Relaxed structures: NiSe2O5

In NiSe2O5, one Ni atom in 4 was replaced by Fe or Ga. All runs used one cell of 32 atoms, in which the atoms and the lattice relaxed.

NiSe2O5 (C2/c), spin-polarized, relaxed in r2SCAN:
{"group": "C2/c", "cell": {"a": 7.919, "b": 10.467, "c": 5.711, "beta": 118.34}, "sites": [["Ni", "4e", 0, 0.0766, 0.25], ["O", "4e", 0, 0.4236, 0.25], ["O", "8f", 0.1451, 0.0668, 0.6608], ["O", "8f", 0.1899, 0.2059, 0.2357], ["Se", "8f", 0.1522, 0.3556, 0.1238]]}

NiSe2O5 (C2/c), spin-polarized, relaxed in HISS:
{"group": "C2/c", "cell": {"a": 7.846, "b": 10.499, "c": 5.677, "beta": 117.62}, "sites": [["Ni", "4e", 0, 0.0777, 0.25], ["O", "4e", 0, 0.4197, 0.25], ["O", "8f", 0.1489, 0.0667, 0.6611], ["O", "8f", 0.1873, 0.2096, 0.2282], ["Se", "8f", 0.1526, 0.3577, 0.1248]]}

Fe substituting for Ni in NiSe2O5 (C2/c), 1 in 4, spin-polarized, relaxed in r2SCAN:
32
Lattice="-1.2746 -5.259 -5.0555 -1.2746 5.259 -5.0555 7.9159 0 -0.0791" pbc="T T T"
O -1.843 -0.696 -9.292
O 0.738 -0.759 -8.877
Ni 4.696 0.796 -8.916
O 3.319 -0.696 -8.462
Se -0.797 -1.474 -8.207
Se 0.903 1.532 -6.982
O 4.756 0.688 -6.851
O 4.9 -2.18 -6.469
Ni 3.358 -0.815 -6.405
O 0.937 3.093 -6.395
O 1.813 -2.167 -6.303
O 5.766 3.079 -6.309
O -0.589 0.813 -6.213
O 1.986 0.714 -5.971
Se 1.847 -3.727 -5.716
Se 5.746 1.511 -5.745
Se 3.547 3.785 -4.491
Se -0.399 -1.55 -4.404
O 3.407 -0.732 -4.328
O 5.97 -0.831 -3.861
O 3.524 2.216 -3.942
O -0.401 -3.115 -3.841
O 4.426 -3.115 -3.801
Fe 2.013 0.785 -3.821
O 0.501 2.216 -3.701
O 0.618 -0.732 -3.315
Se 4.424 -1.55 -3.238
Se 6.195 1.511 -1.977
O 2.039 0.714 -1.671
O 4.614 0.813 -1.43
Ni 0.667 -0.815 -1.237
O 7.185 0.688 -0.871

Fe substituting for Ni in NiSe2O5 (C2/c), 1 in 4, spin-polarized, relaxed in PBEsol:
32
Lattice="-1.3645 -5.2361 -4.9974 -1.3645 5.2361 -4.9974 7.9006 0 0.0665" pbc="T T T"
O -2.023 -0.682 -9.198
O 0.575 -0.742 -8.721
Ni 4.525 0.822 -8.687
O 3.172 -0.682 -8.243
Se -0.991 -1.444 -8.067
Se 0.814 1.488 -6.886
O 4.596 0.671 -6.667
O 4.799 -2.163 -6.314
O 0.832 3.08 -6.335
Ni 3.237 -0.84 -6.225
O 1.683 -2.156 -6.108
O -0.713 0.789 -6.141
O 5.616 3.073 -6.063
O 1.872 0.685 -5.801
Se 1.7 -3.748 -5.557
Se 5.583 1.479 -5.523
Se -0.442 -1.514 -4.385
Se 3.505 3.792 -4.376
O 3.313 -0.686 -4.188
O -0.443 -3.1 -3.832
O 3.445 2.195 -3.847
O 5.89 -0.811 -3.69
Fe 1.939 0.815 -3.723
O 4.322 -3.1 -3.614
O 0.433 2.195 -3.599
O 0.565 -0.686 -3.258
Se 4.321 -1.514 -3.061
Se 6.196 1.479 -1.856
O 2.006 0.685 -1.645
O 4.592 0.789 -1.305
Ni 0.641 -0.84 -1.221
O 7.184 0.671 -0.713

Fe substituting for Ni in NiSe2O5 (C2/c), 1 in 4, spin-polarized, relaxed in r2SCAN+rVV10:
32
Lattice="-1.2567 -5.2446 -4.9558 -1.2567 5.2446 -4.9558 7.8738 0 -0.0948" pbc="T T T"
O -1.819 -0.693 -9.084
Ni 4.69 0.798 -8.756
O 0.753 -0.762 -8.708
O 3.326 -0.693 -8.333
Se -0.768 -1.474 -8.008
Se 0.907 1.533 -6.885
O 4.739 0.684 -6.704
O 4.902 -2.167 -6.363
Ni 3.353 -0.817 -6.289
O 0.961 3.089 -6.282
O 1.802 -2.155 -6.179
O 5.735 3.077 -6.192
O -0.571 0.817 -6.089
O 1.993 0.708 -5.885
Se 1.857 -3.712 -5.576
Se 5.732 1.514 -5.609
Se 3.532 3.771 -4.452
Se -0.393 -1.552 -4.357
O 3.392 -0.728 -4.226
O 3.527 2.205 -3.888
O -0.376 -3.114 -3.775
O 5.947 -0.834 -3.8
Fe 2.01 0.789 -3.752
O 4.397 -3.114 -3.73
O 0.493 2.205 -3.616
O 0.628 -0.728 -3.279
Se 4.413 -1.552 -3.148
Se 6.162 1.514 -1.991
O 2.027 0.708 -1.62
O 4.591 0.817 -1.416
Ni 0.667 -0.817 -1.216
O 7.155 0.684 -0.896

Fe substituting for Ni in NiSe2O5 (C2/c), 1 in 4, spin-polarized, relaxed in HSE06:
32
Lattice="-1.3007 -5.2894 -5.1681 -1.3007 5.2894 -5.1681 7.9052 0 -0.0373" pbc="T T T"
O -1.871 -0.693 -9.518
O 0.688 -0.777 -9.058
Ni 4.641 0.814 -9.077
O 3.247 -0.693 -8.598
Se -0.851 -1.46 -8.421
Se 0.87 1.52 -7.083
O 4.732 0.693 -6.99
O 4.857 -2.221 -6.595
Ni 3.32 -0.83 -6.524
O 0.895 3.079 -6.531
O 1.782 -2.21 -6.418
O 5.725 3.068 -6.39
O -0.626 0.829 -6.346
O 1.931 0.71 -6.065
Se 1.808 -3.769 -5.865
Se 5.696 1.499 -5.869
Se -0.412 -1.537 -4.458
Se 3.528 3.829 -4.527
O 3.397 -0.74 -4.426
O 3.505 2.26 -4.023
O -0.425 -3.104 -3.937
O 5.942 -0.85 -3.909
Fe 1.989 0.803 -3.89
O 4.402 -3.104 -3.844
O 0.473 2.26 -3.757
O 0.581 -0.74 -3.354
Se 4.389 -1.537 -3.322
Se 6.187 1.499 -1.948
O 2.047 0.71 -1.715
O 4.604 0.829 -1.434
Ni 0.658 -0.83 -1.256
O 7.151 0.693 -0.827

Fe substituting for Ni in NiSe2O5 (C2/c), 1 in 4, spin-polarized, relaxed in HISS:
32
Lattice="-1.2908 -5.2819 -5.0679 -1.2908 5.2819 -5.0679 7.8425 0 -0.0353" pbc="T T T"
O -1.847 -0.69 -9.309
O 0.682 -0.804 -8.882
Ni 4.603 0.815 -8.9
O 3.211 -0.69 -8.455
Se -0.837 -1.45 -8.223
Se 0.849 1.515 -6.972
O 4.703 0.692 -6.829
O 4.823 -2.23 -6.493
Ni 3.293 -0.832 -6.397
O 0.888 3.062 -6.423
O 1.766 -2.22 -6.273
O -0.622 0.858 -6.212
O 5.674 3.052 -6.239
O 1.902 0.704 -5.974
Se 1.805 -3.767 -5.724
Se 5.654 1.496 -5.719
Se 3.492 3.832 -4.473
Se -0.416 -1.536 -4.402
O 3.381 -0.742 -4.317
O 3.484 2.272 -3.982
O -0.418 -3.09 -3.882
O 5.894 -0.88 -3.832
Fe 1.973 0.81 -3.814
O 4.364 -3.09 -3.747
O 0.462 2.272 -3.646
O 0.565 -0.742 -3.312
Se 4.362 -1.536 -3.226
Se 6.134 1.496 -1.945
O 2.043 0.704 -1.655
O 4.568 0.858 -1.417
Ni 0.652 -0.832 -1.231
O 7.085 0.692 -0.835

Ga substituting for Ni in NiSe2O5 (C2/c), 1 in 4, spin-polarized, relaxed in r2SCAN:
32
Lattice="-1.2177 -5.1584 -5.0499 -1.2177 5.1584 -5.0499 7.9345 0 -0.1755" pbc="T T T"
O -1.767 -0.753 -9.352
Ni 4.812 0.753 -8.991
O 0.844 -0.892 -8.903
O 3.456 -0.753 -8.455
Se -0.758 -1.574 -8.246
Se 0.993 1.447 -7.024
O 4.808 0.735 -6.885
O 5.915 3.106 -6.636
O 1.021 3.037 -6.535
Ni 3.409 -0.757 -6.369
O -0.549 0.795 -6.421
O 4.926 -2.053 -6.296
O 1.885 -2.122 -6.221
O 2.023 0.671 -5.87
Se 5.843 1.627 -5.886
Se 1.914 -3.711 -5.732
Se -0.411 -1.468 -4.5
Se 3.665 3.584 -4.511
O 3.425 -0.672 -4.249
O -0.38 -3.025 -3.936
O 6.029 -0.718 -3.941
Ga 2.062 0.782 -3.853
O 0.583 2.026 -3.88
O 4.504 -3.025 -3.771
O 3.541 2.026 -3.827
O 0.699 -0.672 -3.457
Se 4.535 -1.468 -3.206
Se 6.216 1.627 -1.995
O 2.102 0.671 -1.836
Ni 0.716 -0.757 -1.338
O 4.673 0.795 -1.285
O 7.251 0.735 -0.997

Ga substituting for Ni in NiSe2O5 (C2/c), 1 in 4, spin-polarized, relaxed in PBEsol:
32
Lattice="-1.3697 -5.2331 -4.9783 -1.3697 5.2331 -4.9783 7.9145 0 0.0706" pbc="T T T"
O -2.018 -0.745 -9.152
O 0.571 -0.787 -8.685
Ni 4.528 0.834 -8.65
O 3.16 -0.745 -8.219
Se -0.988 -1.506 -8.05
Se 0.87 1.483 -6.868
O 4.586 0.678 -6.643
O 0.837 3.08 -6.357
O -0.728 0.8 -6.34
O 4.819 -2.147 -6.242
Ni 3.249 -0.839 -6.162
O 5.607 3.086 -6.08
O 1.675 -2.153 -6.036
O 1.849 0.662 -5.688
Se 5.616 1.492 -5.551
Se 1.642 -3.75 -5.525
Se -0.468 -1.457 -4.44
Se 3.5 3.727 -4.343
O 3.303 -0.639 -4.097
O -0.45 -3.032 -3.881
O 3.433 2.118 -3.753
O 5.898 -0.755 -3.672
Ga 1.941 0.814 -3.707
O 0.448 2.118 -3.662
O 4.332 -3.032 -3.533
O 0.578 -0.639 -3.317
Se 4.35 -1.457 -2.975
Se 6.179 1.492 -1.792
O 2.033 0.662 -1.726
Ni 0.632 -0.839 -1.252
O 4.609 0.8 -1.074
O 7.21 0.678 -0.7

Ga substituting for Ni in NiSe2O5 (C2/c), 1 in 4, spin-polarized, relaxed in r2SCAN+rVV10:
32
Lattice="-1.1926 -5.1434 -4.959 -1.1926 5.1434 -4.959 7.8924 0 -0.2017" pbc="T T T"
O -1.728 -0.748 -9.164
Ni 4.819 0.752 -8.855
O 0.873 -0.887 -8.754
O 3.474 -0.748 -8.344
Se -0.714 -1.574 -8.069
Se 1.003 1.452 -6.944
O 4.803 0.729 -6.762
O 5.898 3.099 -6.541
O 1.052 3.036 -6.433
Ni 3.415 -0.757 -6.272
O -0.525 0.795 -6.309
O 4.932 -2.044 -6.21
O 1.886 -2.107 -6.116
O 2.04 0.671 -5.804
Se 5.842 1.627 -5.773
Se 1.934 -3.692 -5.605
Se -0.401 -1.471 -4.453
Se 3.652 3.569 -4.48
O 3.419 -0.671 -4.171
O -0.35 -3.025 -3.875
O 6.011 -0.72 -3.896
Ga 2.065 0.779 -3.795
O 0.587 2.018 -3.817
O 3.544 2.018 -3.773
O 4.481 -3.025 -3.715
O 0.711 -0.671 -3.419
Se 4.531 -1.471 -3.136
Se 6.181 1.627 -2.018
O 2.091 0.671 -1.785
Ni 0.716 -0.757 -1.317
O 4.656 0.795 -1.281
O 7.22 0.729 -1.03

Ga substituting for Ni in NiSe2O5 (C2/c), 1 in 4, spin-polarized, relaxed in HSE06:
32
Lattice="-1.253 -5.1789 -5.1583 -1.253 5.1789 -5.1583 7.9233 0 -0.121" pbc="T T T"
O 0.778 -0.923 -9.072
Ni 4.74 0.761 -9.133
O 3.377 -0.742 -8.554
Se -0.855 -1.555 -8.45
Se 0.957 1.431 -7.114
O 4.778 0.736 -7.004
O 0.977 3.018 -6.672
O 5.88 3.081 -6.737
Ni 3.358 -0.768 -6.466
O -0.591 0.807 -6.51
O 4.853 -2.098 -6.37
O 1.833 -2.161 -6.315
Se 5.808 1.608 -6.007
Se 1.853 -3.748 -5.872
O 1.957 0.673 -5.948
Se -0.423 -1.449 -4.554
Se 3.665 3.624 -4.537
O -0.567 4.437 -4.433
O 3.398 -0.659 -4.326
O -0.4 -3.011 -4.036
O 5.993 -0.74 -3.975
Ga 2.031 0.825 -3.914
O 0.543 2.048 -3.917
O 3.52 2.048 -3.911
O 4.462 -3.011 -3.792
O 0.665 -0.659 -3.502
Se 4.486 -1.449 -3.274
O 2.106 0.673 -1.88
Se 6.178 1.608 -1.942
Ni 0.705 -0.768 -1.362
O 4.654 0.807 -1.318
O 7.209 0.736 -0.945

Ga substituting for Ni in NiSe2O5 (C2/c), 1 in 4, spin-polarized, relaxed in HISS:
32
Lattice="-1.2295 -5.1614 -5.0719 -1.2295 5.1614 -5.0719 7.8561 0 -0.1388" pbc="T T T"
O -1.773 -0.74 -9.418
Ni 4.723 0.757 -8.997
O 0.794 -0.939 -8.928
O 3.362 -0.74 -8.437
Se -0.823 -1.554 -8.289
Se 0.966 1.426 -7.028
O 4.769 0.731 -6.884
O 0.99 3.001 -6.591
O 5.855 3.058 -6.646
Ni 3.348 -0.766 -6.367
O -0.563 0.825 -6.402
O 4.82 -2.104 -6.277
O 1.828 -2.161 -6.193
O 1.95 0.677 -5.871
Se 5.795 1.601 -5.91
Se 1.853 -3.736 -5.756
Se -0.419 -1.442 -4.506
Se 3.641 3.607 -4.495
O 3.389 -0.65 -4.239
O -0.382 -2.993 -3.995
O 5.952 -0.765 -3.925
Ga 2.024 0.824 -3.856
O 0.559 2.05 -3.854
O 3.489 2.05 -3.858
O 4.429 -2.993 -3.717
O 0.659 -0.65 -3.473
Se 4.467 -1.442 -3.206
Se 6.109 1.601 -1.941
O 2.097 0.677 -1.841
Ni 0.699 -0.766 -1.345
O 4.611 0.825 -1.31
O 7.135 0.731 -0.967
